Relaxed point defects in CaAu3Ga3 (P21/m)

Each is one defect in a periodic cell, named by the atoms that it adds and removes. Nearby atoms may have rearranged, and its site needn't be the most stable one. Unless it was free, the lattice is the bulk crystal's, which may come from another functional.

One interstitial B atom (Au30BCa10Ga30), relaxed in r2SCAN with the lattice free:
71
Lattice="-4.1146 -4.597 -8.6708 6.7584 -9.267 0.0782 -6.7279 -13.8798 -0.003" pbc="T T T"
Au -2.831 -23.722 -8.163
Au -9.221 -19.85 -8.167
Au -2.488 -10.486 -8.19
Au -2.438 -19.404 -8.143
B -8.385 -16.269 -8.126
Au -2.421 -14.994 -8.131
Ga -5.079 -19.619 -7.949
Ga -5.091 -15.055 -7.885
Ga -5.134 -10.55 -7.867
Ga -5.354 -24.289 -7.799
Ga 1.534 -15.064 -7.845
Ga -1.052 -21.738 -7.491
Ga -0.908 -17.227 -7.459
Ga -0.982 -12.692 -7.476
Ga -1.027 -8.238 -7.402
Ga -7.399 -17.919 -7.211
Ca 2.939 -12.711 -6.2
Ca -3.725 -17.299 -6.122
Ga -8.042 -15.226 -6.146
Ca -3.839 -12.766 -6.062
Ca -3.968 -8.167 -6.145
Ca -4.053 -21.841 -6.031
Ga -1.447 -15.044 -5.695
Ga -1.602 -10.364 -5.652
Ga -1.57 -19.689 -5.645
Ga -1.697 -5.921 -5.627
Au -5.787 -19.348 -5.459
Au -5.621 -15.11 -5.352
Au 1.165 -14.996 -5.286
Au -5.71 -10.498 -5.347
Au 1.111 -10.43 -5.241
Au -0.776 -22.113 -4.906
Au -0.731 -17.399 -4.783
Au -0.791 -12.682 -4.838
Au -0.585 -8.084 -4.781
Au -7.775 -17.361 -4.52
Au 3.735 -10.428 -4.119
Au -3.486 -19.687 -3.784
Au -3.332 -15.051 -3.771
Au -3.446 -10.33 -3.664
Au -3.327 -5.619 -3.662
Au -5.192 -17.353 -3.322
Au -5.256 -12.734 -3.267
Au 1.542 -12.608 -3.273
Au 1.59 -17.209 -3.225
Au 1.716 -8.435 -3.104
Ga -2.393 -21.865 -2.905
Ga -2.544 -17.383 -2.864
Ga -2.643 -12.688 -2.893
Ga -2.555 -8.024 -2.91
Ca -0.287 -14.884 -2.544
Ga 4.007 -12.541 -2.489
Ca -0.406 -10.421 -2.468
Ca -0.087 -5.93 -2.513
Ca -0.114 -19.589 -2.375
Ca -6.981 -15.052 -2.44
Ga 3.343 -10.025 -1.417
Ga -3.083 -19.691 -1.147
Ga -3.113 -15.07 -1.138
Ga -2.992 -5.81 -1.065
Ga -3.139 -10.53 -0.976
Ga 0.995 -16.966 -0.757
Ga 1.148 -3.599 -0.778
Ga -5.555 -12.87 -0.692
Ga 1.098 -12.609 -0.734
Ga 0.979 -8.161 -0.636
Au -1.557 -12.747 -0.455
Au -1.658 -17.313 -0.368
Au -1.646 -8.231 -0.428
Au 5.21 -8.169 -0.378
Au -1.451 -3.582 -0.324
